Relaxed surfaces of KCu4S3 (P4/mmm)

Miller indices refer to the conventional cell with roughly a = 3.9 Å, c = 9.3 Å. A slab's termination, or an adsorbate's site, needn't be the most stable one. Unless it was free, the lattice is the bulk crystal's, which may come from another functional.

A (102) slab (16 Cu, 4 K and 12 S atoms), relaxed in r2SCAN:
32
Lattice="3.8496 0 0 0 12.0962 0 0 0 26.3658" pbc="T T F"
S 1.925 0.205 8.436
S 0 3.619 8.422
Cu 0 5.893 8.424
Cu 1.925 2.498 8.462
S 1.925 7.035 8.504
K 0 9.619 8.764
Cu 0 1.075 9.202
Cu 1.925 5.425 9.976
Cu 0 3.875 10.693
Cu 1.925 11.981 10.696
S 1.925 9.873 11.555
S 0 1.094 11.671
S 1.925 4.444 11.917
K 0 7.331 11.877
Cu 0 10.911 12.298
Cu 1.925 2.212 12.442
Cu 1.925 9.729 13.924
Cu 0 1.03 14.068
S 1.925 7.497 14.449
K 0 4.61 14.488
S 0 10.847 14.694
S 1.925 2.068 14.811
Cu 0 8.066 15.673
Cu 1.925 12.056 15.67
Cu 1.925 6.516 16.39
Cu 0 10.866 17.164
K 0 2.322 17.602
S 1.925 4.906 17.861
Cu 0 6.049 17.942
S 0 8.322 17.943
Cu 1.925 9.443 17.904
S 1.925 11.736 17.929

A (103) slab (40 Cu, 10 K and 30 S atoms), relaxed in r2SCAN with the first 26 atoms held:
80
Lattice="7.6992 0 0 0 14.8464 0 0 0 27.6556" pbc="T T F"
S 1.925 6.152 12.332
S 5.774 6.152 12.332
Cu 1.925 3.868 12.569
Cu 5.774 3.868 12.569
K 0 8.857 12.618
K 3.85 8.857 12.618
Cu 1.925 13.846 12.668
Cu 5.774 13.846 12.668
S 1.925 11.563 12.905
S 5.774 11.563 12.905
Cu 0 2.371 13.778
Cu 3.85 2.371 13.778
S 0 14.783 13.828
S 3.85 14.783 13.828
Cu 0 12.349 13.877
Cu 3.85 12.349 13.877
S 1.925 3.157 14.751
S 5.774 3.157 14.751
Cu 1.925 0.874 14.988
Cu 5.774 0.874 14.988
K 0 5.863 15.037
K 3.85 5.863 15.037
Cu 1.925 10.851 15.087
Cu 5.774 10.851 15.087
S 1.925 8.568 15.324
S 5.774 8.568 15.324
K 0 0.395 7.909
S 1.883 2.841 8.145
S 5.816 2.841 8.145
Cu 1.982 5.027 8.677
Cu 5.717 5.027 8.677
S 0 6.102 8.77
S 3.85 6.214 8.765
Cu 3.85 3.296 9.043
Cu 0 3.554 9.197
Cu 0 8.312 9.243
Cu 3.85 8.436 9.191
S 1.907 9.373 9.635
S 5.792 9.373 9.635
Cu 1.941 1.935 10.262
Cu 5.758 1.935 10.262
K 3.85 11.891 10.265
Cu 1.983 7.243 10.389
Cu 5.717 7.243 10.389
K 0 11.822 10.369
S 1.904 14.482 10.451
S 5.796 14.482 10.451
Cu 3.85 5.593 11.06
Cu 0 5.764 11.064
Cu 3.85 0.478 11.37
Cu 0 0.511 11.459
S 0 2.873 11.483
S 3.85 2.881 11.463
S 0 11.839 16.193
S 3.85 11.847 16.173
Cu 3.85 14.209 16.197
Cu 0 14.242 16.285
Cu 3.85 8.956 16.591
Cu 0 9.127 16.596
S 1.946 0.238 17.205
S 5.753 0.238 17.205
K 3.85 2.898 17.287
Cu 1.867 7.477 17.267
Cu 5.832 7.477 17.267
K 0 2.829 17.39
Cu 1.909 12.785 17.394
Cu 5.791 12.785 17.394
S 1.942 5.347 18.02
S 5.757 5.347 18.02
Cu 3.85 6.408 18.413
Cu 0 6.284 18.465
Cu 3.85 11.166 18.459
Cu 0 11.424 18.613
S 0 8.506 18.89
S 3.85 8.618 18.885
Cu 1.867 9.693 18.978
Cu 5.832 9.693 18.978
S 1.967 11.879 19.511
S 5.732 11.879 19.511
K 3.85 14.325 19.747

A (101) slab (24 Cu, 6 K and 18 S atoms), relaxed in r2SCAN with the first 18 atoms held:
48
Lattice="7.6992 0 0 0 10.0926 0 0 0 26.2357" pbc="T T F"
K 0 8.624 11.339
K 3.85 8.624 11.339
Cu 0 4.956 11.907
Cu 3.85 4.956 11.907
S 1.925 6.112 12.384
S 5.774 6.112 12.384
Cu 1.925 1.465 12.549
Cu 5.774 1.465 12.549
S 0 2.844 13.118
S 3.85 2.844 13.118
Cu 1.925 4.222 13.687
Cu 5.774 4.222 13.687
S 1.925 9.668 13.851
S 5.774 9.668 13.851
Cu 0 0.731 14.328
Cu 3.85 0.731 14.328
K 0 7.156 14.897
K 3.85 7.156 14.897
K 0 9.988 7.874
Cu 3.85 6.6 8.587
S 1.898 7.575 8.629
S 5.802 7.575 8.629
Cu 0 6.479 8.694
S 3.85 4.414 9.234
S 0 4.334 9.375
Cu 1.974 3.303 9.71
Cu 5.725 3.303 9.71
S 1.905 1.104 10.209
S 5.795 1.104 10.209
Cu 1.991 5.866 10.157
Cu 5.709 5.866 10.157
Cu 3.85 1.997 10.847
Cu 0 2.137 10.849
Cu 3.85 3.55 15.386
Cu 0 3.691 15.389
S 1.945 4.583 16.027
S 5.754 4.583 16.027
Cu 1.859 9.914 16.078
Cu 5.84 9.914 16.078
Cu 1.875 2.384 16.526
Cu 5.824 2.384 16.526
S 3.85 1.354 16.861
S 0 1.274 17.001
Cu 3.85 9.301 17.542
S 1.952 8.205 17.607
S 5.747 8.205 17.607
Cu 0 9.18 17.649
K 3.85 5.792 18.361

A (001) slab (16 Cu, 4 K and 12 S atoms), relaxed in r2SCAN:
32
Lattice="5.4442 0 0 0 5.4442 0 0 0 34.2191" pbc="T T F"
K 0 0 8.213
S 2.722 0 9.689
S 0 2.722 9.689
Cu 1.389 1.389 10.944
Cu 4.055 1.389 10.944
Cu 1.389 4.055 10.944
Cu 4.055 4.055 10.944
S 0 0 12.423
S 2.722 2.722 12.452
Cu 1.353 1.353 13.927
Cu 4.091 1.353 13.927
Cu 1.353 4.091 13.927
Cu 4.091 4.091 13.927
S 2.722 0 15.178
S 0 2.722 15.178
K 0 0 17.112
K 2.722 2.722 17.107
S 2.722 0 19.041
S 0 2.722 19.041
Cu 1.369 1.369 20.292
Cu 4.076 1.369 20.292
Cu 1.369 4.076 20.292
Cu 4.076 4.076 20.292
S 0 0 21.767
S 2.722 2.722 21.796
Cu 1.333 1.333 23.275
Cu 4.111 1.333 23.275
Cu 1.333 4.111 23.275
Cu 4.111 4.111 23.275
S 2.722 0 24.53
S 0 2.722 24.53
K 2.722 2.722 26.006
